Zr2TiMnAl3 (P6mm)

Zr2TiMnAl3 was built from Hf2Ti2Al3 (P6/mmm; itself a constructed crystal) by replacing 50% of the Ti by Mn in an ordered pattern, then replacing Hf by Zr.

The geometry is from r2SCAN (our DFT code, 500 eV cutoff) under symmetry constraints. Single-point runs followed with LDA+SOC (VASP). Values from PBEsol (our DFT code) follow a separate relaxation.

Computing times, on virtual CPUs of a shared AMD EPYC server
Method | k-points | One run
r2SCAN (our DFT code) | 8×8×7 | 78 s on 1 CPU
PBEsol (our DFT code) | 8×8×7 | 43 s on 1 CPU
LDA+SOC (VASP) | 8×8×7 | not given
mBEEF (VASP) | 8×8×7 | not given
PBEsol+DMFT (w2dynamics) | 8×8×8 | not given
One run is the wall time to compute the 7-atom cell from scratch, at fixed geometry with those k-points, plus any analysis of its bands, orbitals and charges, which differs between methods. DMFT's k-points and times are for primitive cells, which can have fewer atoms, and one run covers its bands and all the iterations of its loop.

r2SCAN tends to overstate a metal's moments. The formation energy's elemental references include antiferromagnetic fcc Mn. The density of states is a broadened average over interpolated bands, and can be 20% or more from the value at the Fermi level itself. Bulk Zr2TiMnAl3 was computed with parallel spins. At its relaxed geometry under PBEsol, the lower of two antiparallel starts ends within 15 meV per magnetic atom, so the true order is left open. That test may not hold for r2SCAN, which finds much larger moments.

Hexagonal, P6mm (No. 183), with a = 5.250 Å, c = 5.177 Å
Al 3c (0, 1/2, 0.495)
Mn 1a (0, 0, 0.253)
Ti 1a (0, 0, 0.768)
Zr 2b (1/3, 2/3, 0.997)

At 0 K, r2SCAN finds no imaginary vibration at the zone centre.

Property | Method and value
Formation energy (eV/atom) | PBEsol gives −0.303
Spin moment per atom (μB) | PBEsol gives 0.20, LDA+SOC gives 0.22
Volume per atom (Å³) | PBEsol gives 16.67
Bulk modulus (GPa) | PBEsol gives 104
Density of states within 0.4 eV of E_F (states/eV per atom) | PBEsol gives 0.77, LDA+SOC gives 0.85

OFR2 in the program VASP has no result, as it failed a test of convergence. The hybrid HSE06 in our DFT code has no result, as its electronic state failed the program's own checks. Dynamical mean-field theory (PBEsol+DMFT in w2dynamics; U = 6 eV and J = 0.76 eV on Mn d; U = 3.7 eV and J = 0.57 eV on Ti d) describes the paramagnet at 600 K. Such results depend on U and J. The paramagnet is a bad metal, in which d electrons of Mn scatter too strongly to form quasiparticles, so it has no mass enhancement. It has unscreened d moments of up to 2.3 μB.